Relaxed structures: amorphous Hf58Al29Zr13 oxide

A learned potential made each cell by melting and quenching, and DFT then relaxed it at 0 K.

A cell of the glass, with its volume free (Al10Hf20O65Zr5), relaxed in r2SCAN+rVV10:
100
Lattice="10.5286 0 0 0 10.5286 0 0 0 10.5286" pbc="T T T"
Hf 5.557 8.093 0.052
O 1.72 10.07 0.255
O 4.803 10.264 0.32
O 10.044 1.835 0.365
Zr 6.359 4.897 0.36
O 4.812 6.265 0.548
O 1.677 7.361 0.844
O 7.664 0.636 0.973
Al 1.067 1.073 0.958
Al 9.226 3.316 1.033
O 2.094 2.371 1.412
O 7.316 8.375 1.41
Al 8.627 9.582 1.385
O 10.502 4.51 1.452
O 10.057 8.457 1.604
O 2.62 5.066 1.726
O 7.721 5.521 1.85
O 5.231 1.587 1.897
O 4.852 8.375 2.037
Zr 9.492 6.562 2.077
O 5.337 4.346 2.189
Al 4.624 10.292 2.17
O 7.97 3.027 2.255
O 0.511 0.215 2.366
Hf 4.038 6.352 2.44
Zr 1.454 8.841 2.446
Hf 1.598 3.657 2.771
Al 4.65 2.892 2.921
Hf 7.304 1.246 3.079
O 8.566 10.133 3.123
O 3.136 10.255 3.132
O 0.504 6.463 3.22
O 2.801 7.626 3.421
Hf 6.615 8.313 3.395
O 5.953 10.257 3.388
O 5.806 6.403 3.522
Hf 7.093 4.636 3.567
O 0.216 2.436 3.704
O 3.207 3.044 3.909
O 8.314 7.263 3.885
O 6.036 2.828 4.126
Hf 10.214 0.447 4.216
O 3.586 5.454 4.33
O 0.596 9.023 4.268
O 8.986 4.712 4.438
O 8.513 1.678 4.657
Hf 1.684 6.651 4.848
O 1.207 4.498 4.87
Al 10.162 3.527 4.96
O 5.372 8.257 5.162
Zr 3.227 10.287 5.243
O 6.784 5.341 5.528
Al 2.898 4.092 5.575
O 1.438 0.422 5.73
O 4.396 1.235 5.652
Hf 4.998 6.195 5.671
Zr 8.644 6.356 5.833
Al 5.587 2.513 5.857
O 0.009 7.08 5.96
O 2.362 8.322 5.984
O 9.467 10.248 6.003
O 6.849 0.109 6.356
O 4.555 3.886 6.456
O 2.87 5.881 6.522
Hf 0.433 9.095 6.546
O 9.945 2.912 6.566
O 6.986 2.769 6.794
O 7.636 7.864 6.785
Hf 8.321 1.364 6.865
O 2.272 3.127 6.971
Hf 5.946 9.091 6.993
O 3.989 9.632 7.328
O 5.007 7.072 7.467
O 8.721 5.817 7.846
Hf 3.047 7.543 7.804
Hf 0.712 2.581 8.099
O 9.965 8.374 8.162
O 9.975 1.039 8.332
O 1.687 9.307 8.317
Hf 3.83 3.079 8.402
O 4.73 1.226 8.728
Hf 8.197 7.713 8.75
O 1.556 6.781 8.948
O 7.553 1.241 8.97
O 6.603 9.009 8.981
O 2.287 1.69 9.092
O 0.308 4.208 9.224
Hf 3.293 10.339 9.219
Al 9.321 5.1 9.295
O 3.063 4.499 9.471
O 3.815 8.335 9.571
Al 9.011 0.782 9.817
O 5.517 3.308 9.928
O 6.909 6.566 9.851
Hf 0.578 8.416 9.915
O 8.285 4.03 10.223
O 9.241 9.595 10.189
Hf 6.038 1.376 10.27
O 9.688 6.606 10.261
Hf 1.633 5.416 10.462
